Relaxed structures from a DFT study of Cu on Ga's site next to O on As's site in GaAs (F-43m)

They can include metastable forms and reference structures, such as a clean host or a free molecule. Learned potentials proposed many of the starting structures, and made any amorphous part.

A periodic cell (As127CuGa127O, charge -1), relaxed in DD-r2SCAN (8.6% exact exchange):
256
Lattice="-11.3152 11.3152 11.3152 11.3152 -11.3152 11.3152 11.3152 11.3152 -11.3152" pbc="T T T"
Ga 11.587 8.622 -8.622
As 9.996 9.918 -7.179
As 7.09 7.089 -7.089
As 12.762 7.089 -7.089
As 7.07 12.726 -7.063
Ga 5.675 5.669 -5.668
Ga 11.32 5.678 -5.678
Ga 8.558 8.5 -5.731
Ga 5.658 11.323 -5.655
As 12.729 4.255 -4.254
As 9.911 7.083 -4.256
As 7.112 9.898 -4.285
As 7.078 4.248 -4.248
As 4.253 7.074 -4.25
As 4.24 12.733 -4.234
Ga 5.685 8.489 -2.855
Ga 5.655 2.834 -2.834
Ga 11.314 2.835 -2.834
Ga 16.986 2.815 -2.815
Ga 14.145 5.65 -2.819
Ga 2.836 5.652 -2.833
Ga 8.492 5.665 -2.839
Ga 11.321 8.491 -2.831
Ga 2.828 11.315 -2.825
Ga 8.489 11.316 -2.837
Ga 5.649 14.155 -2.822
Ga 2.814 17.047 -2.756
As 1.392 1.383 -1.383
As 7.062 1.413 -1.412
As 12.731 1.419 -1.419
As 18.404 1.411 -1.411
As 4.251 4.244 -1.41
As 9.896 4.245 -1.416
As 15.562 4.238 -1.41
As 1.416 7.065 -1.415
As 7.08 7.075 -1.418
As 12.727 7.072 -1.411
As 4.256 9.896 -1.428
As 9.901 9.902 -1.415
As 1.412 12.73 -1.412
As 7.069 12.731 -1.417
As 4.231 15.571 -1.403
As 1.396 18.494 -1.318
Ga 5.638 0.001 0
Ga 11.316 0.003 -0.003
Ga 16.989 0.002 -0.001
Ga 2.796 2.806 -0.049
Ga 8.476 2.826 0
Ga 14.148 2.827 0.006
Ga 5.659 5.655 -0.007
Ga 11.311 5.656 0.003
Ga 2.833 8.481 -0.008
Ga 8.489 8.486 0
Ga 5.658 11.312 -0.003
Ga 2.823 14.146 0.008
Ga -0.002 16.991 0
As 7.062 -1.417 1.417
As 12.734 -1.41 1.411
As 18.408 -1.408 1.408
As 4.135 1.318 1.398
As -1.384 1.383 1.393
As 9.899 1.413 1.413
As 15.564 1.415 1.418
As 1.407 4.221 1.408
As 7.029 4.202 1.417
As 12.729 4.243 1.417
As -1.416 7.065 1.418
As 4.241 7.066 1.412
As 9.886 7.058 1.42
As 1.409 9.895 1.411
As 7.071 9.898 1.415
As -1.414 12.73 1.413
As 4.242 12.726 1.414
As 1.416 15.567 1.417
As -1.319 18.494 1.398
O 1.736 -1.737 1.737
Ga 2.692 -0.273 2.693
Ga 11.319 -2.825 2.825
Ga 16.987 -2.81 2.811
Ga 8.483 -0.007 2.825
Ga 14.149 0.009 2.835
Ga 19.824 0.049 2.797
Ga -0.05 2.806 2.797
Ga 5.583 2.757 2.815
Ga 11.314 2.825 2.83
Ga 16.978 2.833 2.838
Ga 2.809 5.642 2.811
Ga 8.459 5.63 2.827
Ga -2.834 5.651 2.838
Ga 14.14 5.661 2.836
Ga -0.01 8.481 2.835
Ga 5.653 8.48 2.827
Ga 11.305 8.481 2.835
Ga -2.826 11.315 2.83
Ga 2.824 11.31 2.825
Ga 8.487 11.31 2.834
Ga 0.006 14.146 2.825
Ga 5.664 14.134 2.831
Ga -2.758 17.046 2.815
Ga 5.676 -2.85 2.85
Ga 2.849 16.954 2.85
As 1.396 1.318 4.137
As 12.732 -4.239 4.24
As 4.225 -1.448 4.226
As 9.903 -1.413 4.244
As 15.564 -1.412 4.242
As 7.058 1.404 4.233
As 4.225 4.224 4.226
As 9.896 4.234 4.241
As 1.41 7.066 4.242
As 7.064 7.061 4.241
As 12.726 7.073 4.25
As 4.238 9.898 4.24
As -4.235 12.733 4.241
As 1.412 12.726 4.244
As 7.076 12.726 4.248
As -1.405 15.571 4.233
As 7.089 -4.257 4.257
As 12.734 1.428 4.258
As -1.412 4.244 4.252
As 15.555 4.25 4.254
As -4.251 7.074 4.254
As -1.429 9.896 4.258
As 9.899 9.898 4.251
As 4.255 15.541 4.257
Ga -0.001 0 5.639
Ga 5.636 -0.006 5.637
Ga 2.814 2.756 5.584
Ga 5.645 5.64 5.647
Ga 5.669 -5.67 5.671
Ga 11.322 -5.657 5.657
Ga 2.849 -2.85 5.677
Ga 8.495 -2.831 5.666
Ga 14.149 -2.826 5.654
Ga 11.317 0.003 5.66
Ga -2.835 2.834 5.656
Ga 8.475 2.822 5.65
Ga 14.141 2.855 5.686
Ga -5.67 5.669 5.676
Ga -0.009 5.655 5.66
Ga 11.306 5.655 5.66
Ga -2.856 8.489 5.686
Ga 2.825 8.48 5.654
Ga 8.481 8.478 5.664
Ga -5.656 11.323 5.66
Ga -0.004 11.312 5.66
Ga 5.655 11.307 5.657
Ga 2.83 14.134 5.666
Ga -2.823 14.155 5.65
As 1.416 4.202 7.03
As 7.08 -7.081 7.081
As 12.729 -7.068 7.069
As 4.255 -4.257 7.09
As 9.904 -4.248 7.077
As 1.416 -1.417 7.064
As 7.059 -1.416 7.061
As 12.731 -1.415 7.073
As -1.414 1.412 7.064
As 4.231 1.403 7.059
As 9.898 1.418 7.071
As -4.249 4.248 7.079
As 7.066 4.236 7.067
As 12.731 4.285 7.114
As -7.09 7.089 7.092
As -1.419 7.074 7.081
As 4.24 7.061 7.066
As 9.903 7.063 7.071
As -4.286 9.898 7.114
As 1.414 9.898 7.073
As 7.067 9.9 7.069
As -7.064 12.726 7.071
As -1.419 12.731 7.071
As 4.247 12.726 7.077
Ga 11.355 -8.511 8.511
Ga 8.499 -5.672 8.5
Ga 5.664 -2.831 8.497
Ga 11.319 -2.834 8.489
Ga 2.823 -0.007 8.484
Ga 8.479 0 8.481
Ga -0.002 2.825 8.478
Ga 5.649 2.822 8.476
Ga 11.313 2.838 8.49
Ga 2.825 5.629 8.46
Ga -2.841 5.665 8.493
Ga 8.48 5.659 8.481
Ga -0.001 8.486 8.491
Ga 5.662 8.478 8.482
Ga 11.265 8.518 8.51
Ga -2.839 11.316 8.49
Ga 2.833 11.31 8.489
Ga 8.51 11.274 8.511
Ga -5.733 8.501 8.559
As 9.903 -7.09 9.904
As 7.076 -4.248 9.905
As 4.242 -1.413 9.904
As 9.895 -1.417 9.897
As 1.412 1.413 9.9
As 7.069 1.418 9.899
As -1.417 4.245 9.898
As 4.239 4.234 9.897
As 9.901 4.252 9.903
As -4.257 7.083 9.912
As 1.418 7.058 9.888
As 7.07 7.063 9.905
As -1.416 9.902 9.903
As 4.249 9.898 9.901
As 9.931 9.923 9.932
As -7.18 9.918 9.998
Cu 11.09 -11.091 11.092
Ga 5.655 -5.657 11.324
Ga 11.312 -5.675 11.314
Ga 2.824 -2.825 11.321
Ga 8.487 -2.834 11.321
Ga -0.005 0.003 11.318
Ga 5.658 0.003 11.319
Ga 11.311 -0.002 11.312
Ga -2.836 2.835 11.315
Ga 2.828 2.825 11.315
Ga 8.489 2.838 11.315
Ga -5.679 5.678 11.321
Ga 0.002 5.656 11.313
Ga 5.658 5.655 11.308
Ga -2.832 8.491 11.323
Ga 2.833 8.481 11.307
Ga 8.509 8.518 11.266
Ga 8.51 -8.511 11.356
Ga -8.623 8.622 11.588
As 7.067 -7.068 12.731
As 4.238 -4.239 12.733
As 1.409 -1.41 12.736
As 7.071 -1.415 12.733
As -1.42 1.419 12.733
As 4.256 1.428 12.735
As 1.416 4.243 12.731
As -4.256 4.255 12.731
As 7.112 4.285 12.732
As -1.412 7.072 12.729
As 4.248 7.073 12.727
As -7.09 7.089 12.764
Ga 0.004 2.827 14.149
Ga 5.684 2.855 14.142
Ga -2.82 5.65 14.146
Ga 2.834 5.661 14.142
Ga 5.652 -2.826 14.151
Ga 2.833 0.009 14.15
As 4.241 -1.412 15.565
As 1.416 1.415 15.566
As -1.412 4.238 15.563
As 4.253 4.25 15.557
Ga 2.809 -2.81 16.988
Ga -0.003 0.002 16.991
Ga -2.817 2.815 16.988
Ga 2.836 2.833 16.979
As 1.407 -1.408 18.409
As -1.413 1.412 18.406
Ga 2.796 0.049 19.825

A periodic cell (As127CuGa127O, net moment 1 μB), relaxed in r2SCAN:
256
Lattice="-11.3358 11.3358 11.3358 11.3358 -11.3358 11.3358 11.3358 11.3358 -11.3358" pbc="T T T"
As 12.684 9.948 -9.948
Ga 11.334 8.512 -8.512
Ga 8.515 11.362 -8.501
As 7.091 7.089 -7.089
As 12.75 7.083 -7.083
As 9.912 9.916 -7.079
As 7.079 12.756 -7.073
Ga 5.676 5.677 -5.677
Ga 11.335 5.666 -5.666
Ga 8.504 8.504 -5.665
Ga 5.665 11.338 -5.662
Ga 11.331 11.336 -5.671
As 7.101 4.263 -4.263
As 4.264 7.106 -4.265
As 12.757 4.248 -4.248
As 9.921 7.085 -4.247
As 7.087 9.922 -4.248
As 4.247 12.755 -4.246
Ga 5.685 2.855 -2.855
Ga 11.338 2.83 -2.83
Ga 17.026 2.819 -2.819
Ga 8.508 5.671 -2.83
Ga 14.177 5.664 -2.833
Ga 5.672 8.51 -2.831
Ga 11.34 8.501 -2.833
Ga 2.83 11.339 -2.831
Ga 8.503 11.34 -2.834
Ga 5.666 14.173 -2.833
As 4.233 4.241 -1.455
As 7.072 1.42 -1.42
As 12.758 1.414 -1.414
As 18.456 1.401 -1.401
As 9.92 4.249 -1.414
As 15.599 4.245 -1.414
As 7.072 7.073 -1.416
As 12.757 7.081 -1.415
As 4.25 9.923 -1.414
As 9.914 9.913 -1.416
As 1.412 12.756 -1.414
As 7.084 12.756 -1.415
As 4.248 15.589 -1.415
Ga 2.7 2.709 -0.28
Ga 5.648 0 0
Ga 11.337 -0.003 0.003
Ga 17.02 -0.006 0.006
Ga 8.497 2.828 -0.006
Ga 14.175 2.838 0.007
Ga 5.646 5.65 -0.003
Ga 0.003 5.661 0.003
Ga 11.338 5.666 0.004
Ga 2.829 8.503 -0.006
Ga 8.494 8.494 0.002
Ga -0.004 11.338 0.003
Ga 5.669 11.338 0.004
Ga 11.332 11.333 -0.002
Ga 2.839 14.17 0.007
Ga 2.778 19.873 0.008
Cu 22.377 -0.203 0.203
As 4.141 1.409 1.312
As 1.406 4.155 1.32
As 7.073 -1.413 1.413
As 12.755 -1.42 1.42
As 18.442 -1.418 1.418
As 9.916 1.414 1.414
As 15.595 1.418 1.417
As 7.069 4.24 1.406
As 12.759 4.262 1.429
As -1.415 7.082 1.415
As 4.24 7.077 1.407
As 9.916 7.081 1.419
As 1.417 9.92 1.419
As 7.083 9.918 1.42
As -1.422 12.752 1.423
As 4.265 12.756 1.432
As 1.418 15.587 1.418
As -1.366 1.403 1.451
Ga 5.654 -2.83 2.83
Ga 11.334 -2.838 2.838
Ga 17.016 -2.826 2.826
Ga 2.778 -0.008 2.798
Ga 8.491 -0.001 2.83
Ga 14.174 0.003 2.831
Ga -0.025 2.846 2.843
Ga 5.594 2.825 2.764
Ga 11.336 2.831 2.827
Ga 17.011 2.838 2.836
Ga 2.824 5.605 2.768
Ga -2.836 5.673 2.839
Ga 8.491 5.66 2.827
Ga 0 8.498 2.834
Ga 5.662 8.494 2.829
Ga 11.335 8.502 2.838
Ga -2.841 11.334 2.842
Ga 2.839 11.336 2.836
Ga 8.505 11.337 2.839
Ga 0.004 14.169 2.835
Ga -2.832 17.001 2.832
Ga 2.834 17.01 2.832
Ga 14.17 5.691 2.856
Ga 5.692 14.17 2.857
As 4.231 -1.407 4.232
As 15.592 -1.413 4.245
As 1.407 1.422 4.249
As 7.039 1.419 4.207
As 12.753 1.417 4.248
As 4.234 4.238 4.235
As 9.913 4.243 4.237
As 1.42 7.049 4.214
As 7.08 7.08 4.244
As 7.081 -4.25 4.25
As 12.753 -4.26 4.26
As 9.913 -1.418 4.25
As -1.417 4.274 4.266
As 15.587 4.259 4.255
As -4.256 7.092 4.256
As 12.756 7.122 4.287
As -1.42 9.917 4.255
As 4.257 9.916 4.251
As 9.921 9.921 4.254
As -4.264 12.752 4.263
As 1.422 12.751 4.255
As 7.127 12.757 4.291
As -1.414 15.583 4.251
As 4.258 15.588 4.256
Ga 8.475 2.83 5.639
Ga 2.834 8.48 5.645
Ga 5.682 -5.675 5.675
Ga 11.338 -5.683 5.683
Ga 2.834 -2.832 5.662
Ga 8.502 -2.841 5.671
Ga 14.17 -2.824 5.659
Ga 5.655 -0.001 5.654
Ga 11.332 0.002 5.664
Ga -2.837 2.843 5.669
Ga 2.823 2.829 5.667
Ga 14.17 2.834 5.667
Ga -5.677 5.683 5.675
Ga -0.003 5.682 5.677
Ga 5.659 5.661 5.653
Ga 11.333 5.659 5.654
Ga -2.845 8.509 5.677
Ga 8.5 8.497 5.663
Ga 0.002 11.332 5.67
Ga 5.682 11.333 5.674
Ga -2.828 14.166 5.665
Ga 2.841 14.169 5.672
As 7.107 -7.099 7.1
As 12.79 -7.093 7.093
As 4.258 -4.255 7.084
As 9.927 -4.26 7.092
As 1.418 -1.417 7.085
As 7.082 -1.419 7.077
As 12.751 -1.413 7.082
As -1.419 1.422 7.086
As 4.248 1.415 7.083
As 9.903 1.42 7.067
As 7.077 4.247 7.073
As 12.75 4.25 7.08
As -4.258 4.263 7.089
As 1.414 4.256 7.086
As -1.423 7.099 7.093
As 4.252 7.081 7.077
As 9.919 7.07 7.062
As -4.266 9.93 7.096
As 1.423 9.907 7.074
As 7.104 9.92 7.092
As -1.415 12.75 7.087
As 4.263 12.75 7.091
Ga 8.573 -5.735 8.513
Ga 14.19 -5.642 8.478
Ga 5.692 -2.857 8.502
Ga 11.341 -2.833 8.503
Ga 2.839 -0.007 8.502
Ga 8.499 0.001 8.495
Ga -0.008 2.843 8.502
Ga 5.666 2.833 8.499
Ga 11.328 2.834 8.493
Ga -2.861 5.697 8.506
Ga 2.834 5.669 8.502
Ga 8.499 5.667 8.493
Ga 14.159 5.669 8.507
Ga 0 8.509 8.505
Ga 5.675 8.5 8.498
Ga 11.311 8.493 8.49
Ga -5.742 8.572 8.511
Ga -2.839 11.342 8.508
Ga 2.839 11.329 8.498
Ga 8.549 11.306 8.535
Ga 11.62 -8.626 8.626
O 13.066 -9.601 9.601
As 10.028 -7.186 9.931
As 7.127 -4.291 9.915
As 12.755 -4.254 9.914
As 4.265 -1.432 9.915
As 9.917 -1.416 9.916
As 1.412 1.414 9.916
As 7.084 1.415 9.916
As 4.247 4.247 9.917
As -1.433 4.269 9.916
As 9.917 4.25 9.914
As -4.296 7.129 9.917
As 1.417 7.088 9.919
As 7.079 7.074 9.916
As 12.743 7.087 9.914
As -1.42 9.922 9.922
As 4.259 9.919 9.918
As 9.97 9.885 9.933
As -7.195 10.024 9.927
Ga 5.682 -5.674 11.339
Ga 2.839 -2.836 11.336
Ga 8.505 -2.838 11.335
Ga 5.669 -0.003 11.334
Ga -2.837 2.841 11.335
Ga 2.83 2.831 11.333
Ga 8.503 2.834 11.332
Ga -5.681 5.682 11.337
Ga -0.004 5.672 11.334
Ga 5.665 5.662 11.333
Ga 11.331 5.671 11.336
Ga -2.844 8.506 11.337
Ga 2.838 8.505 11.333
Ga 8.515 8.501 11.31
Ga 8.549 -8.535 11.366
As 4.25 1.414 12.749
As 7.087 4.248 12.749
As 1.415 4.254 12.749
As -7.105 7.104 12.743
As 4.256 7.091 12.749
As 7.104 -7.092 12.752
As 4.257 -4.251 12.756
As 1.417 -1.419 12.752
As 7.083 -1.42 12.754
As -1.419 1.42 12.752
As -4.254 4.259 12.755
As -1.423 7.086 12.754
As 9.912 7.08 12.756
Ga 5.662 -2.829 14.178
Ga 2.829 0.006 14.169
Ga 0.005 2.833 14.169
Ga 5.672 2.831 14.161
Ga -2.834 5.665 14.177
Ga 2.835 5.677 14.16
As 4.24 -1.407 15.595
As 1.419 1.422 15.59
As -1.409 4.244 15.596
As 4.264 4.266 15.566
Ga 0.003 -0.002 17.011
Ga 5.646 0.003 17.022
Ga 2.854 2.858 16.978
Ga 2.824 -2.768 17.067
Ga -2.762 2.823 17.071
As 4.234 -4.234 18.434
As 4.233 1.455 18.431
As 1.406 -1.32 18.517
As -1.308 1.405 18.522
Ga 2.7 0.28 19.963

A periodic cell (As127CuGa127O, charge -1), relaxed in r2SCAN:
256
Lattice="-11.3358 11.3358 11.3358 11.3358 -11.3358 11.3358 11.3358 11.3358 -11.3358" pbc="T T T"
Ga 11.607 8.638 -8.638
As 10.014 9.936 -7.192
As 7.103 7.102 -7.102
As 12.785 7.102 -7.101
As 7.084 12.749 -7.076
Ga 5.685 5.679 -5.679
Ga 11.34 5.689 -5.688
Ga 8.573 8.516 -5.741
Ga 5.669 11.344 -5.665
As 7.091 4.256 -4.256
As 12.753 4.262 -4.262
As 4.26 7.087 -4.257
As 9.929 7.096 -4.263
As 7.125 9.917 -4.292
As 4.247 12.756 -4.241
Ga 5.695 8.504 -2.86
Ga 5.665 2.84 -2.839
Ga 11.334 2.84 -2.84
Ga 17.017 2.821 -2.82
Ga 2.841 5.662 -2.838
Ga 8.507 5.675 -2.844
Ga 14.171 5.66 -2.824
Ga 11.342 8.506 -2.836
Ga 2.833 11.336 -2.83
Ga 8.504 11.337 -2.842
Ga 5.659 14.18 -2.827
Ga 2.819 17.078 -2.761
As 1.39 1.382 -1.382
As 7.075 1.415 -1.415
As 12.755 1.422 -1.421
As 18.438 1.414 -1.414
As 15.59 4.246 -1.412
As 4.258 4.251 -1.413
As 9.914 4.252 -1.418
As 1.418 7.078 -1.417
As 7.093 7.088 -1.42
As 12.75 7.085 -1.413
As 4.264 9.914 -1.43
As 9.919 9.921 -1.417
As 1.414 12.754 -1.415
As 7.082 12.754 -1.42
As 4.239 15.6 -1.406
As 1.398 18.527 -1.321
Ga 5.648 0.001 0
Ga 11.337 0.003 -0.003
Ga 17.021 0.001 -0.001
Ga 2.801 2.81 -0.049
Ga 8.492 2.831 0
Ga 14.174 2.832 0.006
Ga 5.669 5.666 -0.008
Ga 11.332 5.666 0.004
Ga 2.838 8.496 -0.008
Ga 8.504 8.501 0
Ga 5.668 11.333 -0.003
Ga 2.828 14.172 0.008
Ga -0.002 17.022 0
As 7.075 -1.42 1.42
As 12.758 -1.413 1.413
As 18.442 -1.41 1.41
As 4.143 1.321 1.4
As -1.384 1.382 1.392
As 9.917 1.415 1.416
As 15.593 1.418 1.42
As 1.409 4.229 1.41
As 7.042 4.21 1.42
As 12.752 4.25 1.42
As -1.419 7.078 1.42
As 4.248 7.078 1.414
As 9.904 7.071 1.422
As 1.412 9.913 1.413
As 7.084 9.916 1.418
As 4.25 12.75 1.416
As -1.416 12.754 1.416
As 1.418 15.596 1.42
As -1.322 18.528 1.4
O 1.737 -1.738 1.738
Ga 2.697 -0.272 2.699
Ga 11.34 -2.83 2.831
Ga 17.018 -2.815 2.816
Ga 8.498 -0.007 2.83
Ga 14.174 0.009 2.84
Ga 19.861 0.049 2.802
Ga -0.05 2.81 2.802
Ga 5.593 2.762 2.82
Ga 11.334 2.83 2.835
Ga 17.009 2.838 2.843
Ga 8.474 5.64 2.832
Ga -2.839 5.662 2.843
Ga 2.814 5.653 2.816
Ga 14.166 5.672 2.841
Ga -0.01 8.496 2.84
Ga 5.663 8.495 2.832
Ga 11.326 8.496 2.84
Ga -2.831 11.336 2.835
Ga 2.829 11.331 2.831
Ga 8.502 11.331 2.839
Ga 0.006 14.172 2.83
Ga 5.674 14.16 2.837
Ga -2.763 17.077 2.82
Ga 5.686 -2.855 2.855
Ga 2.854 16.985 2.855
As 1.398 1.321 4.144
As 12.755 -4.247 4.248
As 4.233 -1.451 4.234
As 15.592 -1.414 4.25
As 7.071 1.406 4.24
As 4.233 4.232 4.234
As 9.914 4.242 4.249
As 1.413 7.078 4.25
As 7.077 7.074 4.249
As 4.246 9.916 4.248
As -4.243 12.757 4.249
As -1.407 15.6 4.24
As 7.102 -4.264 4.265
As 9.921 -1.416 4.252
As 12.757 1.431 4.266
As -1.414 4.251 4.26
As 15.584 4.258 4.262
As -4.259 7.087 4.262
As 12.749 7.086 4.258
As -1.432 9.914 4.266
As 9.917 9.916 4.259
As 1.415 12.75 4.252
As 7.089 12.749 4.256
As 4.263 15.569 4.265
Ga -0.002 0 5.65
Ga 5.646 -0.005 5.648
Ga 2.819 2.761 5.594
Ga 5.679 -5.68 5.681
Ga 11.343 -5.667 5.668
Ga 2.854 -2.855 5.687
Ga 8.511 -2.836 5.676
Ga 14.175 -2.831 5.664
Ga 11.338 0.003 5.67
Ga -2.84 2.839 5.667
Ga 8.49 2.827 5.661
Ga 14.167 2.86 5.697
Ga 5.656 5.65 5.657
Ga -5.68 5.679 5.686
Ga -0.009 5.666 5.67
Ga 11.327 5.666 5.671
Ga -2.862 8.504 5.697
Ga 2.83 8.495 5.664
Ga 8.496 8.493 5.674
Ga -5.667 11.344 5.671
Ga -0.004 11.333 5.67
Ga 5.666 11.328 5.668
Ga -2.829 14.18 5.661
Ga 2.835 14.16 5.676
As 1.418 4.21 7.043
As 7.093 -7.094 7.094
As 12.752 -7.082 7.082
As 4.263 -4.264 7.103
As 9.922 -4.256 7.09
As 1.419 -1.42 7.077
As 7.072 -1.418 7.074
As 12.754 -1.418 7.086
As -1.416 1.415 7.077
As 4.239 1.406 7.072
As 9.916 1.42 7.084
As 7.079 4.244 7.08
As -4.257 4.256 7.092
As 12.754 4.293 7.127
As -7.103 7.102 7.104
As -1.422 7.087 7.094
As 4.248 7.074 7.079
As 9.921 7.077 7.085
As -4.294 9.917 7.126
As 1.416 9.916 7.086
As 7.081 9.918 7.082
As -7.078 12.749 7.085
As 4.254 12.749 7.09
As -1.421 12.755 7.084
Ga 11.375 -8.527 8.527
Ga 8.514 -5.682 8.516
Ga 5.674 -2.836 8.512
Ga 11.34 -2.839 8.504
Ga 2.829 -0.007 8.5
Ga 8.495 0 8.496
Ga -0.002 2.831 8.493
Ga 5.659 2.827 8.492
Ga 11.334 2.843 8.506
Ga 2.83 5.64 8.476
Ga -2.846 5.675 8.509
Ga 8.495 5.669 8.497
Ga -0.001 8.501 8.506
Ga 5.673 8.493 8.498
Ga 11.285 8.534 8.526
Ga -2.844 11.337 8.506
Ga 2.838 11.331 8.504
Ga 8.526 11.296 8.527
Ga -5.743 8.516 8.575
As 9.92 -7.103 9.922
As 7.089 -4.256 9.923
As 4.25 -1.416 9.923
As 9.913 -1.42 9.915
As 1.414 1.415 9.918
As 7.082 1.42 9.918
As 4.247 4.242 9.915
As -1.42 4.252 9.916
As 9.919 4.259 9.921
As -4.265 7.096 9.93
As 1.421 7.071 9.906
As 7.083 7.077 9.923
As -1.419 9.921 9.921
As 4.257 9.916 9.919
As -7.193 9.937 10.015
As 9.952 9.945 9.954
Cu 11.107 -11.108 11.108
Ga 5.666 -5.667 11.344
Ga 11.333 -5.686 11.335
Ga 2.829 -2.83 11.341
Ga 8.502 -2.839 11.342
Ga -0.005 0.003 11.339
Ga 5.669 0.003 11.339
Ga 11.331 -0.002 11.333
Ga -2.841 2.84 11.336
Ga 2.833 2.83 11.336
Ga 8.504 2.843 11.335
Ga -5.69 5.689 11.341
Ga 0.002 5.666 11.333
Ga 5.669 5.666 11.328
Ga -2.837 8.506 11.344
Ga 2.839 8.496 11.328
Ga 8.525 8.534 11.287
Ga 8.526 -8.527 11.376
Ga -8.639 8.637 11.608
As 7.081 -7.082 12.754
As 4.246 -4.247 12.756
As 1.412 -1.413 12.759
As 7.084 -1.418 12.756
As -1.423 1.422 12.756
As 4.264 1.431 12.758
As -4.264 4.263 12.755
As 1.419 4.25 12.754
As 7.125 4.292 12.755
As -7.103 7.102 12.787
As -1.415 7.085 12.752
As 4.256 7.086 12.75
Ga 5.663 -2.831 14.177
Ga 2.838 0.009 14.176
Ga 0.004 2.832 14.175
Ga 5.695 2.86 14.168
Ga -2.825 5.66 14.172
Ga 2.84 5.672 14.168
As 4.248 -1.414 15.594
As 1.418 1.418 15.594
As -1.414 4.246 15.592
As 4.26 4.258 15.585
Ga 2.814 -2.815 17.02
Ga -0.003 0.002 17.022
Ga -2.822 2.821 17.018
Ga 2.841 2.838 17.01
As 1.409 -1.41 18.444
As -1.416 1.414 18.439
Ga 2.8 0.049 19.862
